Relaxed structures: Pm-3m BaZrO3(110) on P-4m2 InGaAs2(100) [zincblende (110)]

1 cell of BaZrO3(110) on 1 of InGaAs2(100), with [001] along [010]; the film is strained by −0.1% and −1.6% in the plane and +0.5% along its normal. The learned potential PET-MAD placed the film on the substrate, for up to three pairs of terminations. DFT then relaxed up to 6 Å on each side of the interface, with the rest of the substrate held and the rest of the film rigid, and the same atoms of each slab alone.

The interface (12 As, 7 Ba, 6 Ga, 6 In, 21 O and 7 Zr atoms), relaxed in r2SCAN+rVV10:
59
Lattice="4.1287 0 0 0 5.929 0 0 0 57.6" pbc="T T F"
As 2.058 4.101 6.528
In 4.123 5.509 7.166
Ga 2.066 2.978 8.728
As 0 1.605 8.774
As 2.065 4.307 10.843
In 0.001 5.923 10.866
As 0 1.602 12.915
Ga 2.064 2.965 12.915
In 0 0 14.98
As 2.064 4.327 14.98
As 0 1.602 17.044
Ga 2.064 2.965 17.044
In 0 0 19.108
As 2.064 4.327 19.108
As 0 1.602 21.173
Ga 2.064 2.965 21.173
In 0 0 23.237
As 2.064 4.327 23.237
As 0.011 1.583 25.325
Ga 2.076 2.947 25.276
As 2.06 4.351 27.301
In 4.119 0.016 27.435
Ga 2.168 2.91 29.251
As 0.052 1.491 29.582
O 2.513 3.888 30.881
Ba 0.625 5.255 32.071
Zr 2.754 2.421 32.288
O 0.678 2.364 32.534
O 2.7 0.645 33.433
O 2.767 3.725 33.797
Zr 2.729 5.36 35.132
Ba 0.678 2.405 35.207
O 0.666 5.368 35.179
O 2.732 0.906 36.633
O 2.732 3.871 36.633
O 0.668 2.389 38.124
Zr 2.732 2.389 38.124
Ba 0.668 5.353 38.124
O 2.732 0.906 39.616
O 2.732 3.871 39.616
Ba 0.668 2.389 41.107
O 0.668 5.353 41.107
Zr 2.732 5.353 41.107
O 2.732 0.906 42.598
O 2.732 3.871 42.598
O 0.668 2.389 44.089
Zr 2.732 2.389 44.089
Ba 0.668 5.353 44.089
O 2.732 0.906 45.581
O 2.732 3.871 45.581
Ba 0.669 2.392 47.039
O 0.668 5.331 47.087
Zr 2.732 5.391 47.085
O 2.736 3.704 48.403
O 2.731 0.8 48.668
Zr 2.733 2.626 50.052
Ba 0.666 5.426 50.098
O 0.67 2.197 50.226
O 2.732 4.228 51.112

The strained slab of Pm-3m BaZrO3(110) alone (7 Ba, 21 O and 7 Zr atoms), relaxed in r2SCAN+rVV10:
35
Lattice="4.1287 0 0 0 5.929 0 0 0 33.6" pbc="T T F"
O 2.748 4.173 6.801
O 0.684 2.154 7.693
Ba 0.684 5.383 7.794
Zr 2.748 2.576 7.866
O 2.748 0.76 9.235
O 2.748 3.664 9.513
O 0.683 5.296 10.826
Zr 2.748 5.354 10.821
Ba 0.684 2.361 10.871
O 2.747 0.872 12.327
O 2.747 3.836 12.327
O 0.683 2.354 13.818
Zr 2.747 2.354 13.818
Ba 0.683 5.319 13.818
O 2.747 0.872 15.309
O 2.747 3.836 15.309
Ba 0.683 2.354 16.801
O 0.683 5.319 16.801
Zr 2.747 5.319 16.801
O 2.747 0.872 18.292
O 2.747 3.836 18.292
O 0.683 2.354 19.783
Zr 2.747 2.354 19.783
Ba 0.683 5.319 19.783
O 2.747 0.872 21.274
O 2.747 3.836 21.274
Ba 0.684 2.357 22.733
O 0.683 5.297 22.781
Zr 2.747 5.356 22.779
O 2.75 3.669 24.097
O 2.746 0.765 24.362
Zr 2.748 2.591 25.746
Ba 0.681 5.391 25.792
O 0.684 2.162 25.92
O 2.747 4.193 26.806

The interface (12 As, 7 Ba, 6 Ga, 6 In, 21 O and 7 Zr atoms), relaxed in r2SCAN+rVV10:
59
Lattice="4.1287 0 0 0 5.929 0 0 0 60.48" pbc="T T F"
As 4.125 1.472 7.844
Ga 2.061 2.571 8.612
In 0.001 0.029 10.078
As 2.063 4.346 10.273
As 0.002 1.565 12.249
Ga 2.066 2.944 12.315
In 0 0 14.35
As 2.064 4.327 14.35
As 0 1.602 16.415
Ga 2.064 2.965 16.415
In 0 0 18.479
As 2.064 4.327 18.479
As 0 1.602 20.543
Ga 2.064 2.965 20.543
In 0 0 22.608
As 2.064 4.327 22.608
As 0 1.602 24.672
Ga 2.064 2.965 24.672
As 2.084 4.325 26.737
In 0.021 5.925 26.729
As 0.017 1.628 28.782
Ga 2.075 2.99 28.825
In 0.123 5.8 30.665
As 2.154 4.188 30.953
O 0.747 0.851 32.521
Ba 2.95 2.214 33.603
Zr 0.959 5.267 33.833
O 3.013 5.084 33.96
O 0.912 3.475 35.026
O 0.979 0.569 35.378
Zr 0.939 2.232 36.693
O 3.004 2.22 36.733
Ba 3.017 5.191 36.752
O 0.942 0.733 38.193
O 0.942 3.697 38.193
Ba 3.006 2.215 39.684
Zr 0.942 5.18 39.684
O 3.006 5.18 39.684
O 0.942 0.733 41.176
O 0.942 3.697 41.176
Zr 0.942 2.215 42.667
O 3.006 2.215 42.667
Ba 3.006 5.18 42.667
O 0.942 0.733 44.158
O 0.942 3.697 44.158
Ba 3.006 2.215 45.649
Zr 0.942 5.18 45.649
O 3.006 5.18 45.649
O 0.942 0.733 47.141
O 0.942 3.697 47.141
O 3.007 2.193 48.648
Zr 0.942 2.253 48.645
Ba 3.008 5.183 48.6
O 0.945 0.566 49.963
O 0.941 3.591 50.228
Zr 0.942 5.417 51.612
Ba 3.005 2.288 51.658
O 3.008 4.988 51.786
O 0.942 1.09 52.672
